Relaxed structures from a DFT study of Co(CH2CCH2)(CO)2 adsorbed on Co(0001)

They can include metastable forms and reference structures, such as a clean host or a free molecule. Learned potentials proposed many of the starting structures, and made any amorphous part.

A slab (C5Co65H4O2, net moment 101.8 μB), relaxed in rev-vdW-DF2 with the first 32 atoms held:
76
Lattice="9.913 0 0 -4.9565 8.5849 0 0 0 22.5" pbc="T T F"
Co 0 1.431 6
Co 2.478 1.431 6
Co 4.957 1.431 6
Co 7.435 1.431 6
Co -1.239 3.577 6
Co 1.239 3.577 6
Co 3.717 3.577 6
Co 6.196 3.577 6
Co -2.478 5.723 6
Co 0 5.723 6
Co 2.478 5.723 6
Co 4.957 5.723 6
Co -3.717 7.87 6
Co -1.239 7.87 6
Co 1.239 7.87 6
Co 3.717 7.87 6
Co 1.239 0.715 8.001
Co 3.717 0.715 8.001
Co 6.196 0.715 8.001
Co 8.674 0.715 8.001
Co 0 2.862 8.001
Co 2.478 2.862 8.001
Co 4.957 2.862 8.001
Co 7.435 2.862 8.001
Co -1.239 5.008 8.001
Co 1.239 5.008 8.001
Co 3.717 5.008 8.001
Co 6.196 5.008 8.001
Co -2.478 7.154 8.001
Co 0 7.154 8.001
Co 2.478 7.154 8.001
Co 4.957 7.154 8.001
Co 0.008 1.444 10.033
Co 2.481 1.432 10.029
Co 7.442 1.445 10.01
Co 4.948 1.454 10
Co 1.239 3.58 10.029
Co 3.726 3.579 10.032
Co -2.48 5.722 10.036
Co 0.001 5.72 10.034
Co 2.474 5.722 10.036
Co 4.961 5.721 10.028
Co -3.711 7.869 10.02
Co -1.223 7.871 10.039
Co 1.238 7.851 10.023
Co 3.719 7.876 10.025
Co -1.243 3.567 10.069
Co 6.2 3.574 10.07
Co 6.165 0.696 11.895
Co 3.705 5.017 11.95
Co 1.246 0.698 11.965
Co 3.703 0.716 11.954
Co 8.721 0.703 11.992
Co 4.902 2.84 12.027
Co 0.012 2.852 12.048
Co 2.466 2.867 11.961
Co -1.223 5.033 11.968
Co 1.235 4.992 11.973
Co 6.212 5.046 12.012
Co 2.501 7.147 12.031
Co -2.458 7.176 11.958
Co 4.954 7.159 11.95
Co 7.435 2.896 12.143
Co 0.011 7.151 12.072
C 1.256 7.938 13.334
C -0.922 2.022 13.484
C 6.174 2.717 13.761
C 6.794 4.042 13.779
Co 7.27 1.132 13.876
H 6.048 4.887 13.917
C 4.781 2.493 14.045
H 4.446 1.478 14.289
H -2.246 4.216 14.419
H 4.261 3.266 14.626
O 1.421 8.026 14.571
O -0.85 2.004 14.714

A slab (C5Co65H4O2, net moment 102.7 μB), relaxed in rev-vdW-DF2 with the first 32 atoms held:
76
Lattice="9.913 0 0 -4.9565 8.5849 0 0 0 22.5" pbc="T T F"
Co 0 1.431 6
Co 2.478 1.431 6
Co 4.957 1.431 6
Co 7.435 1.431 6
Co -1.239 3.577 6
Co 1.239 3.577 6
Co 3.717 3.577 6
Co 6.196 3.577 6
Co -2.478 5.723 6
Co 0 5.723 6
Co 2.478 5.723 6
Co 4.957 5.723 6
Co -3.717 7.87 6
Co -1.239 7.87 6
Co 1.239 7.87 6
Co 3.717 7.87 6
Co 1.239 0.715 8.001
Co 3.717 0.715 8.001
Co 6.196 0.715 8.001
Co 8.674 0.715 8.001
Co 0 2.862 8.001
Co 2.478 2.862 8.001
Co 4.957 2.862 8.001
Co 7.435 2.862 8.001
Co -1.239 5.008 8.001
Co 1.239 5.008 8.001
Co 3.717 5.008 8.001
Co 6.196 5.008 8.001
Co -2.478 7.154 8.001
Co 0 7.154 8.001
Co 2.478 7.154 8.001
Co 4.957 7.154 8.001
Co 0.016 1.439 10.025
Co 7.442 1.44 10.022
Co -1.246 3.58 10.015
Co 1.247 3.578 10.038
Co 3.716 3.558 10.023
Co 6.194 3.578 10.042
Co -2.474 5.729 10.03
Co 0 5.732 10.026
Co 2.478 5.732 10.025
Co 4.973 5.733 10.005
Co -3.712 7.881 10.039
Co -1.232 7.888 10.042
Co 1.244 7.866 10.02
Co 3.714 7.859 10.019
Co 2.503 1.427 10.062
Co 4.957 1.422 10.052
Co 8.705 0.681 11.929
Co 1.228 0.717 12.02
Co 6.28 0.689 11.968
Co -0.028 2.869 11.992
Co 4.967 2.856 12.038
Co 7.428 2.862 11.992
Co -1.242 5.003 11.956
Co 1.207 5.02 12.015
Co 3.757 4.998 11.953
Co 6.203 5.032 11.966
Co -2.476 7.159 11.966
Co -0.005 7.151 11.957
Co 4.973 7.155 11.957
Co 3.738 0.675 12.091
Co 2.429 2.845 12.069
Co 2.493 7.144 12.058
C 2.57 5.723 13.274
C 1.072 2.29 13.396
C 6.078 1.963 13.646
C 4.61 2.031 13.841
H 6.472 0.917 13.866
Co 3.656 3.702 13.896
C 3.929 0.801 14.155
H 6.713 2.687 14.186
O 2.654 5.318 14.457
H 2.916 0.838 14.558
O 1.058 2.182 14.588
H -0.415 8.583 14.588

A slab (C5Co65H4O2, net moment 102.1 μB), relaxed in rev-vdW-DF2 with the first 32 atoms held:
76
Lattice="9.913 0 0 -4.9565 8.5849 0 0 0 22.5" pbc="T T F"
Co 0 1.431 6
Co 2.478 1.431 6
Co 4.957 1.431 6
Co 7.435 1.431 6
Co -1.239 3.577 6
Co 1.239 3.577 6
Co 3.717 3.577 6
Co 6.196 3.577 6
Co -2.478 5.723 6
Co 0 5.723 6
Co 2.478 5.723 6
Co 4.957 5.723 6
Co -3.717 7.87 6
Co -1.239 7.87 6
Co 1.239 7.87 6
Co 3.717 7.87 6
Co 1.239 0.715 8.001
Co 3.717 0.715 8.001
Co 6.196 0.715 8.001
Co 8.674 0.715 8.001
Co 0 2.862 8.001
Co 2.478 2.862 8.001
Co 4.957 2.862 8.001
Co 7.435 2.862 8.001
Co -1.239 5.008 8.001
Co 1.239 5.008 8.001
Co 3.717 5.008 8.001
Co 6.196 5.008 8.001
Co -2.478 7.154 8.001
Co 0 7.154 8.001
Co 2.478 7.154 8.001
Co 4.957 7.154 8.001
Co 0.004 1.428 10.027
Co 2.483 1.425 10.018
Co 4.959 1.429 10.027
Co 7.433 1.439 10.039
Co -1.251 3.555 10.013
Co 1.235 3.583 10.024
Co 3.723 3.576 10.03
Co -2.492 5.726 10.016
Co 0.022 5.728 10.017
Co 2.491 5.725 10.032
Co -3.721 7.859 10.047
Co -1.248 7.856 10.028
Co 1.245 7.864 10.033
Co 3.724 7.862 10.043
Co 6.202 3.574 10.073
Co 4.971 5.722 10.066
Co 0.011 2.856 11.947
Co 2.449 2.86 11.945
Co -1.205 5.006 11.906
Co 1.255 0.738 11.953
Co 3.712 0.7 11.95
Co 6.19 0.706 11.951
Co 8.667 0.727 11.957
Co 4.902 2.849 11.998
Co 1.271 5 12.046
Co 3.702 4.994 11.97
Co -2.49 7.179 12.044
Co 0.005 7.175 12.033
Co 2.478 7.159 11.967
Co 4.924 7.182 12.028
Co 7.465 2.835 12.065
Co 6.206 4.978 12.1
C 0.047 5.677 13.283
C -3.549 6.809 13.585
C 5.301 3.944 13.748
C 6.756 4.038 13.844
H 4.908 2.893 13.919
Co -2.157 5.67 13.949
C 7.587 2.901 14.128
O 5.409 7.219 14.234
H 4.692 4.66 14.319
H -1.279 3.06 14.407
O -0.27 5.711 14.501
H 7.121 2.058 14.658

A slab (C5Co65H4O2, net moment 103.4 μB), relaxed in rev-vdW-DF2 with the first 32 atoms held:
76
Lattice="9.913 0 0 -4.9565 8.5849 0 0 0 22.5" pbc="T T F"
Co 0 1.431 6
Co 2.478 1.431 6
Co 4.957 1.431 6
Co 7.435 1.431 6
Co -1.239 3.577 6
Co 1.239 3.577 6
Co 3.717 3.577 6
Co 6.196 3.577 6
Co -2.478 5.723 6
Co 0 5.723 6
Co 2.478 5.723 6
Co 4.957 5.723 6
Co -3.717 7.87 6
Co -1.239 7.87 6
Co 1.239 7.87 6
Co 3.717 7.87 6
Co 1.239 0.715 8.001
Co 3.717 0.715 8.001
Co 6.196 0.715 8.001
Co 8.674 0.715 8.001
Co 0 2.862 8.001
Co 2.478 2.862 8.001
Co 4.957 2.862 8.001
Co 7.435 2.862 8.001
Co -1.239 5.008 8.001
Co 1.239 5.008 8.001
Co 3.717 5.008 8.001
Co 6.196 5.008 8.001
Co -2.478 7.154 8.001
Co 0 7.154 8.001
Co 2.478 7.154 8.001
Co 4.957 7.154 8.001
Co 0.012 1.419 10.042
Co 2.476 1.419 10.042
Co 4.964 1.443 10.042
Co 7.437 1.443 10.044
Co 1.245 3.577 10.027
Co 3.724 3.578 10.05
Co -2.474 5.715 10.049
Co 0.001 5.721 10.041
Co 2.486 5.722 10.041
Co -3.714 7.862 10.05
Co -1.222 7.878 10
Co 1.243 7.873 10.031
Co 3.708 7.878 10.002
Co -1.236 3.577 10.051
Co 6.201 3.57 10.059
Co 4.96 5.718 10.05
Co 1.242 0.684 12.038
Co 3.725 0.719 11.963
Co 6.198 0.718 11.97
Co 8.673 0.72 11.965
Co 0.035 2.832 11.962
Co 2.45 2.831 11.961
Co 4.924 2.854 12.021
Co 7.475 2.855 12.025
Co -1.215 4.987 12.024
Co 1.243 5 11.967
Co 3.698 4.99 12.022
Co 6.196 5.029 12.046
Co -2.386 7.182 11.953
Co 0.016 7.157 11.962
Co 2.465 7.157 11.963
Co 4.867 7.18 11.961
C -2.47 4.299 13.747
C 4.969 4.307 13.739
Co -3.713 6.956 13.848
H 5.002 3.219 14.025
H 7.408 3.217 14.049
C 6.208 5.045 13.958
H -1.54 4.77 14.129
H 4.042 4.774 14.131
C 4.731 7.378 14.733
C -2.268 7.346 14.781
O 3.834 7.652 15.413
O -1.376 7.609 15.472

A slab (C5Co65H4O2, net moment 102.3 μB), relaxed in rev-vdW-DF2 with the first 32 atoms held:
76
Lattice="9.913 0 0 -4.9565 8.5849 0 0 0 22.5" pbc="T T F"
Co 0 1.431 6
Co 2.478 1.431 6
Co 4.957 1.431 6
Co 7.435 1.431 6
Co -1.239 3.577 6
Co 1.239 3.577 6
Co 3.717 3.577 6
Co 6.196 3.577 6
Co -2.478 5.723 6
Co 0 5.723 6
Co 2.478 5.723 6
Co 4.957 5.723 6
Co -3.717 7.87 6
Co -1.239 7.87 6
Co 1.239 7.87 6
Co 3.717 7.87 6
Co 1.239 0.715 8.001
Co 3.717 0.715 8.001
Co 6.196 0.715 8.001
Co 8.674 0.715 8.001
Co 0 2.862 8.001
Co 2.478 2.862 8.001
Co 4.957 2.862 8.001
Co 7.435 2.862 8.001
Co -1.239 5.008 8.001
Co 1.239 5.008 8.001
Co 3.717 5.008 8.001
Co 6.196 5.008 8.001
Co -2.478 7.154 8.001
Co 0 7.154 8.001
Co 2.478 7.154 8.001
Co 4.957 7.154 8.001
Co -0.01 1.426 10.044
Co 7.443 1.428 10.044
Co -1.234 3.588 10.038
Co 1.242 3.557 9.996
Co 3.718 3.557 10.04
Co 6.187 3.568 10.042
Co -2.471 5.728 10.03
Co -0.025 5.735 10.008
Co 2.484 5.735 9.978
Co 4.969 5.748 10.007
Co -3.725 7.873 10.05
Co -1.246 7.877 10.026
Co 1.252 7.858 10.048
Co 2.482 1.444 10.051
Co 4.966 1.433 10.056
Co 3.73 7.868 10.073
Co 1.209 5 11.878
Co 3.751 5.005 11.898
Co 6.236 5.021 11.938
Co 1.247 0.736 11.97
Co 3.707 0.71 11.968
Co 6.194 0.692 11.969
Co 8.654 0.731 12.033
Co 4.985 2.846 12.049
Co 0.007 2.854 11.962
Co 7.458 2.889 11.961
Co -2.476 7.174 11.972
Co -0.021 7.178 12.015
Co 2.506 7.153 12.035
Co 2.451 2.904 12.086
Co -1.231 5.015 12.081
Co 5.005 7.125 12.069
C 0.087 5.709 13.283
C 3.572 3.803 13.485
Co 2.416 5.235 13.825
C 3.517 6.86 13.849
C 2.872 8.179 13.779
H 8.541 0.449 13.982
O 4.47 3.256 14.143
C 4.927 6.771 14.111
H 1.936 8.339 14.332
H 5.35 5.795 14.375
O 0.523 5.723 14.451
H 5.397 7.606 14.649
